Relaxed structures from a DFT study of F on O's site next to a vacancy of O in Al2O3 (R-3c)

They can include metastable forms and reference structures, such as a clean host or a free molecule. Learned potentials proposed many of the starting structures, and made any amorphous part.

A periodic cell (Al76FO112, net moment 1 μB), relaxed in DD-r2SCAN (32.2% exact exchange):
189
Lattice="4.7188 10.8976 -4.2966 7.0782 -9.5354 -4.2966 -11.797 -1.3622 -4.2966" pbc="T T T"
O -0.72 -1.471 -11.819
O 1.636 0.109 -11.816
O -0.912 1.36 -11.814
Al -0.001 0 -10.98
Al -0.003 -2.714 -10.523
Al -2.357 1.357 -10.497
Al 2.355 1.352 -10.504
O -1.634 -5.334 -9.674
O -3.806 -4.092 -9.667
O 0.915 -4.075 -9.715
O -1.636 -2.836 -9.67
O 3.084 -2.827 -9.683
O -4 -1.262 -9.658
O 0.722 -1.252 -9.673
O 5.447 -1.25 -9.667
O -1.443 -0.003 -9.66
O 3.273 -0.005 -9.661
O -3.997 1.245 -9.661
O 0.722 1.248 -9.666
O -1.632 2.834 -9.665
O -3.805 4.086 -9.673
O 0.914 4.085 -9.664
O -1.634 5.34 -9.673
O 5.426 1.26 -9.65
O 3.072 2.816 -9.644
Al 0.015 -5.423 -8.866
Al -4.726 -5.453 -8.832
Al -2.36 -1.366 -8.829
Al 2.353 -1.366 -8.832
Al 7.091 -1.353 -8.837
Al -4.713 2.723 -8.837
Al -0.002 2.718 -8.828
Al -2.357 6.814 -8.837
Al 4.627 2.597 -8.705
Al -4.725 -8.177 -8.357
Al -2.362 -4.091 -8.365
Al 2.371 -4.087 -8.397
Al -0.002 -0.004 -8.356
Al 9.437 0.003 -8.355
Al -2.355 4.087 -8.359
Al -4.714 8.177 -8.361
Al -4.721 -0.006 -8.346
Al 4.724 -0.047 -8.35
Al 2.345 4.083 -8.341
O -0.917 -9.531 -7.513
O -3.09 -8.289 -7.514
O -5.439 -6.702 -7.518
O -0.762 -6.705 -7.537
O -3.272 -5.446 -7.515
O -5.447 -4.2 -7.52
O -0.69 -4.202 -7.54
O 4.03 -4.182 -7.543
O -3.079 -2.622 -7.517
O 1.635 -2.614 -7.528
O 6.363 -2.613 -7.517
O -5.634 -1.367 -7.508
O -0.915 -1.366 -7.518
O 3.803 -1.378 -7.515
O 8.527 -1.362 -7.52
O -3.083 -0.115 -7.515
O 1.631 -0.117 -7.515
O 6.356 -0.118 -7.512
O 3.98 1.413 -7.477
O -5.443 1.472 -7.516
O -0.723 1.469 -7.519
O 8.728 1.459 -7.487
O -3.267 2.715 -7.538
O 1.441 2.715 -7.51
O 6.142 2.702 -7.475
O 3.951 3.936 -7.463
O -5.438 3.977 -7.536
O -0.72 3.979 -7.521
O 8.729 3.979 -7.502
O -7.803 5.562 -7.531
O -3.073 5.574 -7.543
O 1.633 5.562 -7.521
O -5.629 6.815 -7.539
O -0.908 6.824 -7.521
O -3.077 8.074 -7.522
Al 2.217 -6.423 -7.078
Al -7.073 -6.811 -6.679
Al -2.376 -6.82 -6.679
Al -4.719 -2.728 -6.679
Al 0.009 -2.718 -6.683
Al 4.725 -2.735 -6.681
Al 9.439 -2.723 -6.69
Al 2.339 1.345 -6.658
Al -7.078 1.361 -6.679
Al -2.357 1.36 -6.684
Al 7.082 1.351 -6.671
Al 4.714 5.43 -6.683
Al -4.71 5.454 -6.713
Al 0 5.456 -6.683
Al -2.352 9.548 -6.679
Al 2.359 -9.437 -6.187
Al 4.694 -5.467 -6.217
Al -4.719 -5.446 -6.208
Al -0.034 -5.431 -6.244
Al -7.078 -1.359 -6.2
Al -2.363 -1.363 -6.204
Al 2.36 -1.374 -6.205
Al 7.077 -1.369 -6.207
Al -9.44 2.724 -6.205
Al -4.708 2.735 -6.23
Al 0.001 2.726 -6.207
Al -2.356 6.819 -6.217
Al 2.363 6.815 -6.205
Al 7.077 6.804 -6.218
Al 4.721 2.715 -6.148
O -3.938 4.212 -5.462
O 5.621 -6.813 -5.374
O -1.631 -5.57 -5.365
O 3.018 -5.569 -5.417
O 7.8 -5.56 -5.367
O -8.713 -3.977 -5.381
O -3.997 -3.974 -5.372
O 0.706 -3.974 -5.372
O 5.431 -3.992 -5.37
O -6.163 -2.719 -5.367
O -1.451 -2.731 -5.376
O 3.267 -2.737 -5.372
O -8.716 -1.471 -5.369
O -3.998 -1.464 -5.364
O 0.719 -1.474 -5.369
O 5.439 -1.483 -5.368
O -6.356 0.122 -5.364
O -1.642 0.11 -5.37
O 3.073 0.096 -5.356
O -8.523 1.364 -5.371
O -3.807 1.374 -5.374
O 0.908 1.359 -5.364
O -6.345 2.632 -5.37
O -1.629 2.613 -5.379
O 0.727 4.198 -5.372
O 5.441 4.195 -5.359
O 3.272 5.447 -5.366
O -1.431 5.461 -5.383
O 0.73 6.706 -5.37
O 5.441 6.695 -5.383
O 3.081 8.287 -5.373
O 0.908 9.553 -5.373
O 3.069 -8.087 -5.263
O 5.629 1.347 -5.345
O 3.077 2.598 -5.347
F 0.742 -6.908 -5.093
Al -2.341 4.1 -4.557
Al 4.714 -8.182 -4.529
Al -2.366 -4.086 -4.531
Al 2.343 -4.103 -4.547
Al -9.44 0.002 -4.534
Al -4.72 0.02 -4.523
Al -0.009 -0.002 -4.532
Al 4.714 -0.016 -4.523
Al 2.357 4.085 -4.529
Al 4.72 8.173 -4.547
Al 2.406 -6.86 -4.063
Al -4.722 -2.702 -4.053
Al -0.009 -2.725 -4.056
Al 4.709 -2.736 -4.061
Al -7.088 1.37 -4.051
Al -2.366 1.377 -4.058
Al 4.718 5.449 -4.061
Al 0.004 5.453 -4.058
Al 2.356 1.357 -4.043
O -3.089 2.867 -3.259
O 1.628 -5.374 -3.245
O -0.917 -4.097 -3.224
O 3.796 -4.103 -3.232
O -3.084 -2.827 -3.223
O 1.63 -2.847 -3.226
O -0.735 -1.251 -3.224
O 3.994 -1.26 -3.22
O -5.444 -1.213 -3.219
O -3.282 0.031 -3.214
O 1.439 -0.004 -3.219
O 3.994 1.246 -3.211
O -5.45 1.336 -3.215
O -0.729 1.255 -3.221
O 1.635 2.833 -3.215
O -0.906 4.085 -3.229
O 3.807 4.086 -3.218
O 1.638 5.337 -3.221
Al 2.356 -1.369 -2.388
Al -2.38 -1.347 -2.381
Al -0.005 2.728 -2.386
Al -0.005 0 -1.91
O 0.913 -1.362 -1.082
O -1.636 -0.11 -1.071
O 0.719 1.473 -1.073

A periodic cell (Al76FO112, charge -1), relaxed in DD-r2SCAN (32.2% exact exchange):
189
Lattice="4.7188 10.8976 -4.2966 7.0782 -9.5354 -4.2966 -11.797 -1.3622 -4.2966" pbc="T T T"
O -0.72 -1.468 -11.822
O 1.634 0.106 -11.817
O -0.914 1.359 -11.812
Al -0.002 0.002 -10.978
Al -0.006 -2.708 -10.532
Al 2.354 1.349 -10.505
Al -2.361 1.356 -10.493
O 0.909 -4.058 -9.761
O -1.622 -5.321 -9.683
O -3.803 -4.093 -9.667
O -1.636 -2.829 -9.675
O 3.087 -2.821 -9.691
O -3.999 -1.268 -9.653
O 5.449 -1.257 -9.665
O 0.721 -1.248 -9.676
O -1.443 -0.002 -9.655
O 3.272 -0.01 -9.661
O 0.72 1.247 -9.664
O -1.63 2.833 -9.665
O -3.803 4.086 -9.672
O 0.911 4.082 -9.665
O -1.631 5.338 -9.674
O -3.993 1.237 -9.649
O 5.424 1.248 -9.644
O 3.071 2.806 -9.636
Al -4.726 -5.451 -8.833
Al 0.059 -5.41 -8.835
Al -2.359 -1.369 -8.824
Al 2.351 -1.372 -8.831
Al 7.095 -1.353 -8.838
Al -4.711 2.719 -8.833
Al -0.002 2.717 -8.827
Al -2.357 6.813 -8.84
Al 4.617 2.567 -8.684
Al -4.729 -8.177 -8.358
Al -2.347 -4.1 -8.365
Al 2.377 -4.101 -8.414
Al -0.003 -0.006 -8.353
Al 9.436 0.004 -8.356
Al -2.357 4.087 -8.358
Al -4.712 8.179 -8.365
Al 4.727 -0.058 -8.349
Al -4.723 -0.008 -8.338
Al 2.349 4.08 -8.343
O -0.85 -6.729 -7.611
O 4.062 -4.163 -7.558
O -3.07 5.584 -7.559
O -5.627 6.822 -7.555
O -0.924 -9.538 -7.514
O -3.104 -8.301 -7.51
O -5.442 -6.703 -7.518
O -3.284 -5.442 -7.514
O -5.45 -4.199 -7.519
O -0.69 -4.198 -7.538
O -3.078 -2.626 -7.517
O 1.636 -2.599 -7.532
O 6.371 -2.611 -7.517
O -5.633 -1.373 -7.506
O -0.915 -1.367 -7.516
O 3.805 -1.378 -7.513
O 8.531 -1.363 -7.52
O -3.084 -0.12 -7.512
O 1.63 -0.111 -7.516
O 6.358 -0.124 -7.508
O 3.976 1.394 -7.466
O 8.735 1.449 -7.473
O -5.443 1.47 -7.514
O -0.724 1.468 -7.518
O -3.264 2.706 -7.549
O 1.438 2.713 -7.509
O -5.437 3.976 -7.546
O -0.721 3.979 -7.521
O 8.725 3.975 -7.495
O -7.807 5.569 -7.545
O 1.632 5.561 -7.522
O -0.905 6.823 -7.523
O -3.075 8.076 -7.524
O 6.147 2.676 -7.428
O 3.931 3.923 -7.431
Al 2.11 -6.31 -7.115
Al -7.078 -6.812 -6.681
Al -2.381 -6.822 -6.691
Al -4.717 -2.73 -6.678
Al 0.011 -2.728 -6.681
Al 4.73 -2.736 -6.681
Al 9.446 -2.725 -6.687
Al 2.336 1.343 -6.652
Al 7.088 1.341 -6.659
Al -7.078 1.358 -6.674
Al -2.36 1.36 -6.678
Al 4.713 5.424 -6.681
Al -4.711 5.458 -6.724
Al 0.002 5.457 -6.683
Al -2.349 9.547 -6.679
Al 2.353 -9.413 -6.195
Al -0.003 -5.468 -6.217
Al 4.676 -5.471 -6.224
Al -4.719 -5.448 -6.21
Al -7.078 -1.361 -6.2
Al -2.364 -1.362 -6.2
Al 2.355 -1.376 -6.207
Al 7.081 -1.374 -6.207
Al -9.43 2.729 -6.195
Al -4.706 2.744 -6.223
Al -0.002 2.727 -6.205
Al -2.354 6.816 -6.22
Al 2.366 6.815 -6.207
Al 7.075 6.804 -6.221
Al 4.729 2.709 -6.136
O -3.893 4.224 -5.529
O 5.623 -6.813 -5.372
O -1.633 -5.58 -5.36
O 7.805 -5.559 -5.364
O 3.046 -5.543 -5.392
O -8.713 -3.974 -5.383
O -3.997 -3.975 -5.371
O 5.436 -3.99 -5.37
O 0.699 -3.93 -5.351
O -6.164 -2.723 -5.369
O -1.459 -2.726 -5.372
O 3.269 -2.732 -5.369
O -8.718 -1.473 -5.37
O -4.001 -1.462 -5.362
O 0.714 -1.455 -5.369
O 5.441 -1.483 -5.367
O -6.363 0.113 -5.373
O -1.647 0.113 -5.368
O 3.069 0.092 -5.352
O -8.531 1.344 -5.392
O -3.806 1.376 -5.379
O 0.905 1.363 -5.362
O -6.348 2.627 -5.38
O -1.628 2.614 -5.377
O 0.731 4.198 -5.374
O 5.44 4.194 -5.351
O 3.27 5.448 -5.363
O -1.422 5.461 -5.388
O 0.735 6.706 -5.371
O 5.44 6.696 -5.384
O 3.081 8.289 -5.376
O 0.908 9.554 -5.373
O 5.628 1.337 -5.329
O 3.078 2.592 -5.339
O 3.078 -8.108 -5.237
F 0.761 -6.965 -4.948
Al -2.349 4.102 -4.557
Al 4.721 8.174 -4.552
Al 4.713 -8.181 -4.523
Al -2.362 -4.09 -4.534
Al 2.338 -4.101 -4.549
Al -9.443 0.002 -4.535
Al -4.733 0.028 -4.519
Al -0.018 0.005 -4.531
Al 4.71 -0.021 -4.52
Al 2.358 4.083 -4.525
Al 2.397 -6.865 -4.076
Al -4.72 -2.701 -4.053
Al -0.007 -2.72 -4.058
Al 4.708 -2.74 -4.063
Al 0.003 5.45 -4.057
Al 4.718 5.451 -4.06
Al -7.097 1.377 -4.047
Al -2.384 1.394 -4.045
Al 2.355 1.357 -4.04
O -3.107 2.881 -3.258
O 1.631 -5.366 -3.23
O -0.919 -4.099 -3.221
O 3.799 -4.095 -3.221
O -3.084 -2.828 -3.222
O 1.631 -2.838 -3.218
O 3.993 -1.261 -3.22
O -5.446 -1.226 -3.219
O -0.738 -1.249 -3.222
O -3.282 0.031 -3.213
O 1.436 0 -3.216
O 3.994 1.241 -3.214
O -5.454 1.304 -3.245
O -0.734 1.258 -3.22
O 1.633 2.834 -3.216
O -0.899 4.082 -3.231
O 3.807 4.085 -3.22
O 1.639 5.337 -3.221
Al 2.354 -1.367 -2.388
Al -2.386 -1.345 -2.38
Al -0.006 2.731 -2.385
Al -0.009 0.002 -1.912
O 0.91 -1.358 -1.085
O -1.635 -0.11 -1.067
O 0.716 1.472 -1.074

A periodic cell (Al76FO112, charge +1), relaxed in r2SCAN:
189
Lattice="4.7594 10.9914 -4.332 7.1392 -9.6175 -4.332 -11.8986 -1.3739 -4.332" pbc="T T T"
O -0.732 -1.488 -11.915
O 1.645 0.116 -11.919
O -0.927 1.374 -11.914
Al -0.003 -0.002 -11.073
Al 0 -2.745 -10.587
Al -2.383 1.374 -10.582
Al 2.379 1.373 -10.591
O -3.829 -4.132 -9.756
O 3.303 -0.002 -9.751
O -1.629 -5.353 -9.73
O 0.924 -4.118 -9.745
O -1.652 -2.854 -9.748
O 3.114 -2.866 -9.742
O -4.031 -1.267 -9.748
O 0.73 -1.262 -9.75
O 5.492 -1.274 -9.745
O -1.458 0.002 -9.746
O -4.033 1.26 -9.745
O 0.729 1.263 -9.748
O 5.487 1.257 -9.747
O -1.65 2.859 -9.743
O 3.108 2.858 -9.747
O -3.838 4.121 -9.743
O 0.922 4.122 -9.747
O -1.65 5.382 -9.744
Al -4.76 -5.493 -8.902
Al 0.018 -5.488 -8.889
Al -2.38 -1.371 -8.907
Al 2.382 -1.375 -8.914
Al 7.144 -1.405 -8.91
Al -4.757 2.746 -8.907
Al 0.001 2.748 -8.908
Al 4.757 2.743 -8.908
Al -2.381 6.867 -8.903
Al -4.757 -8.251 -8.408
Al -2.375 -4.11 -8.412
Al 2.379 -4.119 -8.424
Al -4.758 0.001 -8.423
Al -0.002 -0.003 -8.426
Al 4.768 -0.009 -8.426
Al 9.516 -0.004 -8.426
Al -2.376 4.121 -8.417
Al 2.38 4.125 -8.425
Al -4.76 8.246 -8.421
O -0.927 -9.614 -7.589
O -3.109 -8.351 -7.585
O -5.484 -6.761 -7.586
O -0.731 -6.758 -7.586
O -3.299 -5.498 -7.589
O 1.462 -5.497 -7.579
O -5.488 -4.236 -7.584
O -0.725 -4.23 -7.573
O 4.05 -4.247 -7.578
O 6.418 -2.665 -7.576
O -3.112 -2.635 -7.58
O 1.654 -2.64 -7.58
O -5.685 -1.374 -7.581
O -0.923 -1.373 -7.581
O 3.842 -1.383 -7.585
O 8.599 -1.387 -7.587
O -3.111 -0.111 -7.581
O 1.652 -0.117 -7.587
O 6.412 -0.127 -7.579
O -5.496 1.484 -7.582
O -0.725 1.484 -7.574
O 4.032 1.483 -7.581
O 8.787 1.48 -7.581
O -3.303 2.747 -7.577
O 1.461 2.747 -7.581
O 6.214 2.743 -7.577
O -5.492 4.007 -7.576
O -0.721 4.009 -7.568
O 4.026 4.009 -7.57
O 8.783 4.008 -7.576
O -7.872 5.599 -7.581
O -3.107 5.603 -7.574
O 1.653 5.603 -7.574
O -5.683 6.87 -7.581
O -0.921 6.865 -7.572
O -3.11 8.13 -7.58
Al 2.378 1.369 -6.779
Al -7.139 -6.872 -6.736
Al -2.379 -6.869 -6.737
Al 2.366 -6.879 -6.734
Al -4.761 -2.749 -6.737
Al -0.001 -2.744 -6.737
Al 4.77 -2.747 -6.739
Al 9.52 -2.736 -6.741
Al -7.145 1.364 -6.746
Al -2.383 1.372 -6.744
Al 7.138 1.365 -6.741
Al -4.761 5.498 -6.74
Al 0.007 5.498 -6.727
Al 4.764 5.506 -6.748
Al -2.383 9.616 -6.744
Al 2.378 -9.627 -6.254
Al -4.76 -5.496 -6.253
Al -7.144 -1.381 -6.253
Al -2.384 -1.373 -6.256
Al 2.382 -1.392 -6.269
Al 7.146 -1.38 -6.259
Al -4.769 2.743 -6.258
Al 0.001 2.737 -6.258
Al 4.764 2.745 -6.257
Al -2.377 6.865 -6.254
Al 2.374 6.89 -6.269
Al -0.003 -5.492 -6.247
Al 4.703 -5.48 -6.234
Al -9.479 2.823 -6.181
Al 7.143 6.87 -6.25
O 3.101 -8.132 -5.416
O 0.914 -6.872 -5.413
O 5.647 -6.846 -5.396
O -1.653 -5.607 -5.414
O 3.084 -5.606 -5.408
O 7.877 -5.608 -5.442
O -8.79 -4.009 -5.413
O -4.031 -4.012 -5.414
O 0.727 -4.007 -5.412
O 5.492 -4.023 -5.421
O -6.219 -2.751 -5.414
O 3.306 -2.757 -5.418
O -1.459 -2.742 -5.414
O -8.795 -1.481 -5.419
O -4.035 -1.484 -5.416
O 0.734 -1.483 -5.417
O 5.498 -1.5 -5.416
O -6.424 0.114 -5.42
O -1.653 0.115 -5.415
O 3.133 0.092 -5.437
O -8.627 1.38 -5.443
O -3.842 1.376 -5.412
O 0.936 1.365 -5.408
O 5.68 1.369 -5.416
O -6.427 2.637 -5.422
O -1.646 2.639 -5.404
O 3.097 2.634 -5.392
O -4.041 4.228 -5.413
O 0.752 4.193 -5.382
O 5.48 4.233 -5.405
O -1.452 5.468 -5.402
O 3.321 5.528 -5.43
O 0.739 6.728 -5.407
O 5.494 6.763 -5.411
O 3.111 8.362 -5.419
O 0.92 9.608 -5.415
Al 4.742 -8.253 -4.561
Al -2.379 -4.118 -4.578
Al 2.369 -4.117 -4.564
Al -9.533 0.001 -4.579
Al -4.766 -0.002 -4.575
Al -0.008 -0.006 -4.576
Al 4.79 -0.019 -4.577
Al -2.406 4.111 -4.586
Al 2.434 4.189 -4.647
Al 4.761 8.252 -4.578
Al 2.424 1.267 -4.172
Al 2.371 -6.872 -4.082
Al 4.755 -2.754 -4.085
Al -4.762 -2.75 -4.088
Al -0.002 -2.742 -4.09
Al -7.141 1.374 -4.089
Al -2.386 1.369 -4.095
Al 4.776 5.505 -4.089
Al -0.035 5.408 -4.037
O -0.922 -4.115 -3.254
O -5.492 -1.263 -3.251
O 4.029 -1.263 -3.252
O -0.728 -1.248 -3.252
O 1.463 0.005 -3.256
O -5.492 1.262 -3.253
O 4.015 1.259 -3.259
F 1.62 2.75 -3.252
O 3.793 4.101 -3.258
O 1.649 -5.384 -3.244
O 3.837 -4.126 -3.248
O -3.11 -2.856 -3.249
O 1.65 -2.857 -3.248
O -3.305 0.002 -3.249
O -0.733 1.283 -3.249
O -3.097 2.867 -3.245
O 1.665 5.318 -3.238
Al -2.38 -1.366 -2.409
Al 2.376 -1.377 -2.403
Al -0.164 2.823 -2.39
Al -0.002 0.019 -1.922
O 0.92 -1.364 -1.087
O -1.655 -0.102 -1.085
O 0.713 1.513 -1.098

A periodic cell (Al76FO112, net moment 1 μB), relaxed in r2SCAN:
189
Lattice="4.7594 10.9914 -4.332 7.1392 -9.6175 -4.332 -11.8986 -1.3739 -4.332" pbc="T T T"
O -0.726 -1.484 -11.916
O 1.651 0.11 -11.913
O -0.92 1.371 -11.911
Al -0.001 0.001 -11.072
Al -0.004 -2.736 -10.608
Al -2.378 1.368 -10.581
Al 2.375 1.363 -10.588
O -1.648 -5.379 -9.754
O 0.922 -4.11 -9.797
O 3.111 -2.852 -9.762
O 0.728 -1.262 -9.752
O -3.837 4.121 -9.753
O -1.648 5.386 -9.753
O -3.839 -4.128 -9.747
O -1.65 -2.86 -9.75
O -4.035 -1.273 -9.737
O 5.494 -1.261 -9.746
O -1.455 -0.003 -9.739
O 3.301 -0.006 -9.741
O -4.032 1.255 -9.74
O 0.728 1.259 -9.745
O 5.473 1.27 -9.729
O 3.098 2.84 -9.723
O -1.646 2.858 -9.744
O 0.922 4.12 -9.743
Al -4.768 -5.5 -8.907
Al 0.016 -5.468 -8.941
Al -2.381 -1.377 -8.904
Al 2.373 -1.378 -8.907
Al 7.152 -1.364 -8.912
Al -4.753 2.746 -8.912
Al -0.002 2.742 -8.903
Al -2.377 6.873 -8.912
Al 4.666 2.617 -8.779
Al 2.39 -4.123 -8.464
Al -4.765 -8.247 -8.423
Al -2.383 -4.126 -8.433
Al -4.762 -0.006 -8.412
Al -0.002 -0.004 -8.422
Al 4.764 -0.048 -8.416
Al 9.518 0.003 -8.421
Al -2.375 4.122 -8.425
Al 2.366 4.118 -8.408
Al -4.755 8.248 -8.428
O -0.926 -9.613 -7.575
O -3.116 -8.361 -7.576
O -5.486 -6.76 -7.58
O -0.769 -6.763 -7.599
O -3.301 -5.493 -7.577
O -5.494 -4.236 -7.582
O -0.697 -4.237 -7.603
O 4.065 -4.218 -7.605
O -3.106 -2.644 -7.579
O 1.649 -2.635 -7.59
O 6.418 -2.635 -7.579
O -5.683 -1.379 -7.57
O -0.923 -1.378 -7.58
O 3.836 -1.39 -7.577
O 8.6 -1.374 -7.582
O -3.11 -0.116 -7.577
O 1.645 -0.118 -7.577
O 6.411 -0.119 -7.574
O -5.49 1.485 -7.577
O -0.729 1.482 -7.581
O -3.296 2.738 -7.6
O 1.453 2.738 -7.572
O -5.485 4.011 -7.599
O -0.726 4.014 -7.582
O 8.805 4.013 -7.563
O -7.87 5.61 -7.593
O -3.099 5.622 -7.605
O 1.647 5.61 -7.583
O -5.678 6.874 -7.602
O -0.916 6.883 -7.583
O -3.103 8.143 -7.583
O 4.014 1.425 -7.539
O 8.804 1.47 -7.547
O 6.195 2.725 -7.536
O 3.986 3.97 -7.525
Al 2.232 -6.474 -7.139
Al -4.751 5.501 -6.771
Al -7.134 -6.87 -6.735
Al -2.397 -6.879 -6.735
Al -4.76 -2.752 -6.736
Al 4.766 -2.759 -6.738
Al 0.008 -2.739 -6.74
Al 9.521 -2.747 -6.747
Al -7.139 1.372 -6.736
Al -2.377 1.372 -6.741
Al 2.359 1.356 -6.715
Al 7.143 1.363 -6.728
Al 0 5.504 -6.74
Al 4.755 5.477 -6.741
Al -2.371 9.631 -6.736
Al -4.76 -5.493 -6.257
Al -0.035 -5.476 -6.297
Al 4.734 -5.514 -6.266
Al -2.384 -1.374 -6.253
Al 2.38 -1.386 -6.254
Al 7.138 -1.381 -6.256
Al -9.521 2.748 -6.254
Al 0.001 2.75 -6.255
Al -4.748 2.757 -6.279
Al -2.376 6.878 -6.266
Al 2.384 6.873 -6.254
Al 7.138 6.863 -6.267
Al 2.38 -9.516 -6.235
Al -7.139 -1.37 -6.248
Al 4.762 2.738 -6.197
O 3.044 -5.617 -5.46
O -3.973 4.247 -5.507
O 5.67 -6.872 -5.418
O -1.646 -5.618 -5.41
O 7.867 -5.608 -5.411
O -8.788 -4.011 -5.425
O -4.032 -4.008 -5.416
O 0.712 -4.007 -5.418
O 5.478 -4.026 -5.414
O -1.463 -2.754 -5.42
O 3.295 -2.76 -5.415
O -6.217 -2.742 -5.411
O -8.791 -1.483 -5.413
O -4.032 -1.477 -5.407
O 0.725 -1.487 -5.413
O 5.485 -1.496 -5.412
O -6.411 0.124 -5.408
O -1.657 0.111 -5.414
O 3.1 0.097 -5.4
O -8.596 1.375 -5.415
O -3.84 1.385 -5.419
O 0.916 1.371 -5.409
O 5.678 1.359 -5.389
O -1.644 2.636 -5.423
O 3.104 2.62 -5.391
O -6.399 2.656 -5.413
O 0.733 4.234 -5.416
O 5.488 4.231 -5.403
O -1.444 5.507 -5.427
O 3.3 5.494 -5.411
O 0.737 6.763 -5.415
O 5.488 6.752 -5.428
O 3.108 8.358 -5.417
O 0.917 9.635 -5.417
O 3.098 -8.159 -5.304
F 0.752 -6.972 -5.141
Al 4.756 -8.253 -4.567
Al -2.387 -4.122 -4.571
Al 2.362 -4.139 -4.586
Al -9.522 0.002 -4.573
Al -4.761 0.019 -4.562
Al -0.01 -0.001 -4.571
Al 4.754 -0.016 -4.562
Al -2.362 4.135 -4.597
Al 2.377 4.12 -4.569
Al 4.762 8.243 -4.587
Al 2.429 -6.921 -4.095
Al 4.75 -2.76 -4.092
Al -4.762 -2.725 -4.084
Al -0.01 -2.748 -4.087
Al -7.149 1.382 -4.082
Al -2.387 1.389 -4.089
Al 2.377 1.368 -4.074
Al 0.004 5.499 -4.089
Al 4.759 5.496 -4.093
O 1.642 -5.421 -3.273
O -0.925 -4.132 -3.25
O 3.829 -4.138 -3.258
O 1.644 -2.872 -3.252
O -0.741 -1.262 -3.25
O -3.117 2.893 -3.286
O -0.914 4.12 -3.256
O -3.111 -2.852 -3.249
O 4.028 -1.271 -3.247
O -5.491 -1.223 -3.246
O -3.311 0.032 -3.24
O 1.451 -0.004 -3.245
O -5.498 1.349 -3.24
O -0.736 1.266 -3.248
O 4.029 1.256 -3.237
O 1.649 2.858 -3.242
O 3.84 4.121 -3.244
O 1.653 5.383 -3.248
Al -2.401 -1.359 -2.403
Al 2.376 -1.381 -2.41
Al -0.005 2.751 -2.408
Al -0.005 0 -1.924
O 0.921 -1.374 -1.091
O -1.649 -0.112 -1.079
O 0.726 1.486 -1.082
